Relaxed structures from a DFT study of these cases:
- atomic H on the Al(111) surface; 2.0 H atoms/nm²
- subsurface interstitial H under the Al(111) surface; 2.0 H atoms/nm²
- inward diffusion of H at the Al(111) surface; 2.0 H atoms/nm²
- outward diffusion of H at the Al(111) surface; 2.0 H atoms/nm²
- the transition state for diffusion of H into the Al(111) surface; 2.0 H atoms/nm²

They can include metastable forms, forms that only their symmetry keeps from distorting, and reference structures, such as a clean host or a free molecule. Many lattices were held, and may come from another functional. Learned potentials proposed many of the starting structures, and made any amorphous part.

A slab (42 Al and 1 H atoms), relaxed in rev-vdW-DF2 with the first 14 atoms held:
43
Lattice="7.553 0 0 -3.7765 6.5411 0 0 0 25.2" pbc="T T F"
Al 4.316 0.623 5.5
Al -0.54 1.557 5.5
Al 2.158 2.492 5.5
Al 4.856 3.426 5.5
Al 0 4.361 5.5
Al 2.697 5.295 5.5
Al -2.158 6.23 5.5
Al 5.935 0.311 7.831
Al 1.079 1.246 7.831
Al 3.776 2.18 7.831
Al -1.079 3.115 7.831
Al 1.618 4.049 7.831
Al 4.316 4.984 7.831
Al -0.54 5.918 7.831
Al 0.006 0.001 10.147
Al 5.391 1.863 10.149
Al 0.536 2.81 10.149
Al 3.236 3.737 10.148
Al 2.698 0.933 10.152
Al -1.618 4.671 10.151
Al 1.076 5.607 10.152
Al 2.148 2.481 12.524
Al 4.865 3.425 12.523
Al 2.688 5.302 12.523
Al 4.31 0.625 12.561
Al -0.544 1.555 12.555
Al 0.001 4.358 12.561
Al -2.165 6.225 12.56
Al 5.927 0.304 14.861
Al 1.081 1.244 14.861
Al 3.77 2.208 14.873
Al -1.088 3.122 14.861
Al 1.642 4.036 14.876
Al 4.287 4.965 14.873
Al -0.542 5.919 14.856
Al 2.7 0.957 17.23
Al 5.386 1.894 17.233
Al 0.552 2.795 17.232
Al -1.648 4.673 17.228
Al 1.082 5.593 17.231
Al 3.749 6.531 17.233
Al 3.228 3.742 17.837
H 3.207 3.752 19.457

A slab (42 Al and 1 H atoms), relaxed in rev-vdW-DF2 with the first 14 atoms held:
43
Lattice="7.553 0 0 -3.7765 6.5411 0 0 0 25.2" pbc="T T F"
Al 4.316 0.623 5.5
Al -0.54 1.557 5.5
Al 2.158 2.492 5.5
Al 4.856 3.426 5.5
Al 0 4.361 5.5
Al 2.697 5.295 5.5
Al -2.158 6.23 5.5
Al 5.935 0.311 7.831
Al 1.079 1.246 7.831
Al 3.776 2.18 7.831
Al -1.079 3.115 7.831
Al 1.618 4.049 7.831
Al 4.316 4.984 7.831
Al -0.54 5.918 7.831
Al 0.004 0.005 10.129
Al 2.701 0.928 10.131
Al 5.395 1.87 10.133
Al 0.536 2.797 10.132
Al 3.243 3.735 10.132
Al -1.625 4.672 10.13
Al 1.076 5.614 10.132
Al 4.311 0.624 12.526
Al -0.539 1.548 12.525
Al 2.163 2.47 12.484
Al 4.863 3.427 12.525
Al -0.017 4.365 12.482
Al 2.714 5.307 12.482
Al -2.157 6.226 12.532
Al 1.62 4.046 14.686
Al 5.922 0.291 14.853
Al 1.074 1.245 14.858
Al 3.771 2.199 14.853
Al -1.056 3.108 14.853
Al 4.317 4.973 14.858
Al -0.532 5.92 14.859
H 1.622 4.043 16.472
Al 2.664 0.981 17.239
Al 5.399 1.864 17.225
Al -1.548 4.674 17.238
Al 3.756 6.473 17.239
Al 0.499 2.71 17.298
Al 3.337 3.735 17.303
Al 1.034 5.68 17.302

A slab (42 Al and 1 H atoms), relaxed in rev-vdW-DF2 with the first 14 atoms held:
43
Lattice="7.553 0 0 -3.7765 6.5411 0 0 0 25.2" pbc="T T F"
Al 4.316 0.623 5.5
Al -0.54 1.557 5.5
Al 2.158 2.492 5.5
Al 4.856 3.426 5.5
Al 0 4.361 5.5
Al 2.697 5.295 5.5
Al -2.158 6.23 5.5
Al 5.935 0.311 7.831
Al 1.079 1.246 7.831
Al 3.776 2.18 7.831
Al -1.079 3.115 7.831
Al 1.618 4.049 7.831
Al 4.316 4.984 7.831
Al -0.54 5.918 7.831
Al 2.7 0.929 10.142
Al 5.379 1.874 10.105
Al 0.552 2.815 10.106
Al 3.235 3.737 10.14
Al -1.617 4.674 10.14
Al 1.072 5.607 10.141
Al 3.78 6.526 10.102
Al -0.54 1.558 12.378
Al 4.33 0.623 12.539
Al 2.161 2.489 12.538
Al 4.857 3.434 12.536
Al -0.009 4.351 12.537
Al 2.691 5.296 12.536
Al -2.167 6.244 12.537
H -0.541 1.56 14.259
Al 5.859 0.219 14.887
Al 1.196 1.232 14.889
Al 3.835 2.189 14.856
Al -1.125 3.229 14.887
Al 1.593 3.997 14.854
Al 4.281 5.034 14.856
Al -0.542 5.922 14.862
Al 7.532 0.019 17.228
Al 5.415 1.881 17.227
Al 0.535 2.784 17.227
Al 3.235 3.742 17.231
Al 2.72 0.941 17.277
Al -1.635 4.694 17.276
Al 1.067 5.587 17.275

A slab (42 Al and 1 H atoms), relaxed in rev-vdW-DF2 with the first 14 atoms held:
43
Lattice="7.553 0 0 -3.7765 6.5411 0 0 0 25.2" pbc="T T F"
Al 4.316 0.623 5.5
Al -0.54 1.557 5.5
Al 2.158 2.492 5.5
Al 4.856 3.426 5.5
Al 0 4.361 5.5
Al 2.697 5.295 5.5
Al -2.158 6.23 5.5
Al 5.935 0.311 7.831
Al 1.079 1.246 7.831
Al 3.776 2.18 7.831
Al -1.079 3.115 7.831
Al 1.618 4.049 7.831
Al 4.316 4.984 7.831
Al -0.54 5.918 7.831
Al 2.698 0.934 10.135
Al 5.387 1.879 10.145
Al 0.536 2.796 10.145
Al 3.212 3.738 10.113
Al -1.609 4.672 10.145
Al 1.09 5.629 10.113
Al -3.766 6.522 10.111
Al 4.327 0.678 12.525
Al -0.499 1.445 12.48
Al 2.101 2.486 12.524
Al 4.728 3.447 12.482
Al 0.07 4.467 12.482
Al 2.693 5.298 12.527
Al -2.13 6.193 12.523
H -1.082 3.119 13.047
Al 5.937 0.343 14.844
Al 1.059 1.251 14.837
Al 3.775 2.196 14.838
Al 1.584 4.046 14.844
Al 4.329 4.97 14.843
Al -0.537 5.914 14.84
Al -1.088 3.121 14.966
Al 2.688 0.941 17.238
Al 7.542 0.007 17.251
Al 5.377 1.866 17.288
Al 0.545 2.808 17.287
Al 3.229 3.749 17.25
Al -1.63 4.691 17.287
Al 1.074 5.612 17.252

A slab (42 Al and 1 H atoms), relaxed in rev-vdW-DF2 with the first 14 atoms held:
43
Lattice="7.553 0 0 -3.7765 6.5411 0 0 0 25.2" pbc="T T F"
Al 4.316 0.623 5.5
Al -0.54 1.557 5.5
Al 2.158 2.492 5.5
Al 4.856 3.426 5.5
Al 0 4.361 5.5
Al 2.697 5.295 5.5
Al -2.158 6.23 5.5
Al 5.935 0.311 7.831
Al 1.079 1.246 7.831
Al 3.776 2.18 7.831
Al -1.079 3.115 7.831
Al 1.618 4.049 7.831
Al 4.316 4.984 7.831
Al -0.54 5.918 7.831
Al 7.551 0.003 10.124
Al 2.695 0.936 10.122
Al 5.392 1.866 10.127
Al 0.543 2.803 10.123
Al 3.233 3.733 10.123
Al 1.08 5.606 10.125
Al -1.62 4.669 10.151
Al 4.302 0.601 12.521
Al -0.555 1.575 12.521
Al 2.153 2.491 12.513
Al 4.834 3.402 12.5
Al 0.022 4.355 12.498
Al 2.715 5.295 12.52
Al -2.172 6.254 12.498
H -1.622 4.675 13.98
Al 5.929 0.309 14.84
Al 1.091 1.21 14.84
Al 3.79 2.209 14.839
Al 1.574 4.047 14.84
Al -1.064 3.06 14.865
Al 4.252 4.988 14.865
Al -0.51 5.963 14.866
Al 2.683 0.93 17.234
Al 5.39 1.868 17.242
Al 0.536 2.804 17.236
Al 3.229 3.726 17.234
Al -1.629 4.668 17.24
Al 1.065 5.604 17.242
Al 3.765 6.532 17.241

A slab (42 Al and 1 H atoms), relaxed in rev-vdW-DF2 with the first 14 atoms held:
43
Lattice="7.553 0 0 -3.7765 6.5411 0 0 0 25.2" pbc="T T F"
Al 4.316 0.623 5.5
Al -0.54 1.557 5.5
Al 2.158 2.492 5.5
Al 4.856 3.426 5.5
Al 0 4.361 5.5
Al 2.697 5.295 5.5
Al -2.158 6.23 5.5
Al 5.935 0.311 7.831
Al 1.079 1.246 7.831
Al 3.776 2.18 7.831
Al -1.079 3.115 7.831
Al 1.618 4.049 7.831
Al 4.316 4.984 7.831
Al -0.54 5.918 7.831
Al 7.552 0 10.125
Al 2.699 0.933 10.13
Al 5.398 1.878 10.135
Al 0.541 2.804 10.131
Al 3.242 3.732 10.136
Al -1.625 4.67 10.134
Al 1.08 5.607 10.134
Al 4.318 0.631 12.51
Al -0.534 1.56 12.521
Al 2.163 2.488 12.524
Al 4.861 3.427 12.542
Al -0.004 4.358 12.508
Al 2.71 5.29 12.51
Al -2.161 6.234 12.521
Al 5.953 0.287 14.81
Al 1.08 1.247 14.842
Al 1.595 4.048 14.809
Al -0.523 5.945 14.808
Al 3.788 2.199 14.853
Al -1.097 3.114 14.853
Al 4.334 4.972 14.854
Al 2.72 0.967 17.206
Al 5.439 1.789 17.172
Al 0.522 2.801 17.208
Al 3.163 3.757 17.165
Al -1.547 4.742 17.17
Al 1.09 5.611 17.195
Al -3.743 6.521 17.209
H 4.863 3.431 17.973

A slab (42 Al and 1 H atoms), relaxed in rev-vdW-DF2 with the first 14 atoms held:
43
Lattice="7.553 0 0 -3.7765 6.5411 0 0 0 25.2" pbc="T T F"
Al 4.316 0.623 5.5
Al -0.54 1.557 5.5
Al 2.158 2.492 5.5
Al 4.856 3.426 5.5
Al 0 4.361 5.5
Al 2.697 5.295 5.5
Al -2.158 6.23 5.5
Al 5.935 0.311 7.831
Al 1.079 1.246 7.831
Al 3.776 2.18 7.831
Al -1.079 3.115 7.831
Al 1.618 4.049 7.831
Al 4.316 4.984 7.831
Al -0.54 5.918 7.831
Al 7.55 0.002 10.125
Al 2.699 0.934 10.131
Al 5.393 1.866 10.132
Al 0.539 2.806 10.133
Al 3.236 3.74 10.129
Al -1.62 4.671 10.132
Al 1.077 5.608 10.13
Al 4.304 0.627 12.541
Al -0.543 1.564 12.509
Al 2.149 2.504 12.516
Al 4.846 3.428 12.504
Al -0.009 4.367 12.518
Al 2.686 5.304 12.51
Al -2.165 6.239 12.505
Al 5.961 0.308 14.811
Al 1.093 1.244 14.847
Al 3.761 2.2 14.823
Al -1.106 3.097 14.843
Al 1.603 4.069 14.846
Al 4.31 4.982 14.83
Al -0.572 5.901 14.82
H 4.283 0.604 16.179
Al 0.524 2.803 17.188
Al 3.251 3.709 17.199
Al -1.621 4.707 17.2
Al 3.71 6.532 17.199
Al 2.622 0.928 17.284
Al 5.392 1.912 17.267
Al 1.089 5.567 17.257

A slab (42 Al and 1 H atoms), relaxed in rev-vdW-DF2 with the first 14 atoms held:
43
Lattice="7.553 0 0 -3.7765 6.5411 0 0 0 25.2" pbc="T T F"
Al 4.316 0.623 5.5
Al -0.54 1.557 5.5
Al 2.158 2.492 5.5
Al 4.856 3.426 5.5
Al 0 4.361 5.5
Al 2.697 5.295 5.5
Al -2.158 6.23 5.5
Al 5.935 0.311 7.831
Al 1.079 1.246 7.831
Al 3.776 2.18 7.831
Al -1.079 3.115 7.831
Al 1.618 4.049 7.831
Al 4.316 4.984 7.831
Al -0.54 5.918 7.831
Al 7.548 0.001 10.127
Al 2.695 0.941 10.13
Al 5.398 1.874 10.131
Al 0.541 2.799 10.131
Al 3.237 3.737 10.132
Al -1.624 4.665 10.131
Al 1.085 5.605 10.131
Al 4.329 0.637 12.486
Al -0.539 1.558 12.532
Al 2.151 2.497 12.526
Al 4.857 3.42 12.529
Al 0.003 4.343 12.487
Al 2.705 5.298 12.526
Al -2.177 6.237 12.485
Al -0.539 5.92 14.694
Al 5.937 0.304 14.857
Al 1.084 1.253 14.855
Al 3.763 2.167 14.85
Al -1.086 3.118 14.86
Al 1.61 4.069 14.851
Al 4.339 4.982 14.851
H -0.53 5.923 16.483
Al 0.071 0.012 17.236
Al 5.368 1.809 17.237
Al 0.501 2.86 17.238
Al 3.238 3.738 17.216
Al 2.65 1.017 17.291
Al -1.662 4.588 17.304
Al 1.183 5.615 17.296

A slab (42 Al and 1 H atoms), relaxed in rev-vdW-DF2 with the first 14 atoms held:
43
Lattice="7.553 0 0 -3.7765 6.5411 0 0 0 25.2" pbc="T T F"
Al 4.316 0.623 5.5
Al -0.54 1.557 5.5
Al 2.158 2.492 5.5
Al 4.856 3.426 5.5
Al 0 4.361 5.5
Al 2.697 5.295 5.5
Al -2.158 6.23 5.5
Al 5.935 0.311 7.831
Al 1.079 1.246 7.831
Al 3.776 2.18 7.831
Al -1.079 3.115 7.831
Al 1.618 4.049 7.831
Al 4.316 4.984 7.831
Al -0.54 5.918 7.831
Al 0.002 0.002 10.122
Al 2.695 0.938 10.124
Al 5.393 1.874 10.121
Al 0.538 2.802 10.125
Al 3.238 3.739 10.121
Al -1.622 4.67 10.121
Al 1.076 5.609 10.15
Al 4.298 0.655 12.497
Al -0.555 1.541 12.522
Al 2.142 2.516 12.523
Al 4.854 3.429 12.516
Al -0.022 4.344 12.499
Al 2.723 5.295 12.497
Al -2.141 6.236 12.522
H 1.073 5.609 13.983
Al 1.071 1.254 14.837
Al 3.79 2.154 14.838
Al -1.064 3.157 14.838
Al 4.271 4.992 14.837
Al 5.963 0.365 14.858
Al 1.637 4 14.86
Al -0.605 5.935 14.861
Al -0.008 0.015 17.233
Al 2.694 0.942 17.234
Al 5.385 1.884 17.224
Al 0.543 2.818 17.233
Al 3.239 3.757 17.226
Al -1.618 4.678 17.226
Al 1.076 5.622 17.23

A slab (42 Al and 1 H atoms), relaxed in rev-vdW-DF2 with the first 14 atoms held:
43
Lattice="7.553 0 0 -3.7765 6.5411 0 0 0 25.2" pbc="T T F"
Al 4.316 0.623 5.5
Al -0.54 1.557 5.5
Al 2.158 2.492 5.5
Al 4.856 3.426 5.5
Al 0 4.361 5.5
Al 2.697 5.295 5.5
Al -2.158 6.23 5.5
Al 5.935 0.311 7.831
Al 1.079 1.246 7.831
Al 3.776 2.18 7.831
Al -1.079 3.115 7.831
Al 1.618 4.049 7.831
Al 4.316 4.984 7.831
Al -0.54 5.918 7.831
Al 2.704 0.931 10.126
Al 5.394 1.871 10.134
Al 0.54 2.813 10.126
Al 3.236 3.74 10.134
Al -1.62 4.672 10.133
Al 1.077 5.609 10.133
Al 3.769 6.539 10.122
Al 4.324 0.616 12.54
Al -0.534 1.582 12.498
Al 2.169 2.48 12.498
Al 4.854 3.43 12.537
Al -0.004 4.38 12.539
Al 2.678 5.293 12.54
Al -2.187 6.231 12.497
Al 5.985 0.403 14.815
Al 1.069 1.253 14.826
Al 3.794 2.143 14.842
Al -1.064 3.172 14.845
Al 1.65 3.965 14.813
Al 4.252 4.988 14.846
Al -0.651 5.935 14.814
H 1.071 5.614 15.615
Al 7.54 0.007 17.221
Al 2.693 0.937 17.214
Al 5.395 1.888 17.209
Al 0.532 2.817 17.214
Al 3.23 3.728 17.208
Al -1.644 4.682 17.211
Al 1.07 5.614 17.495
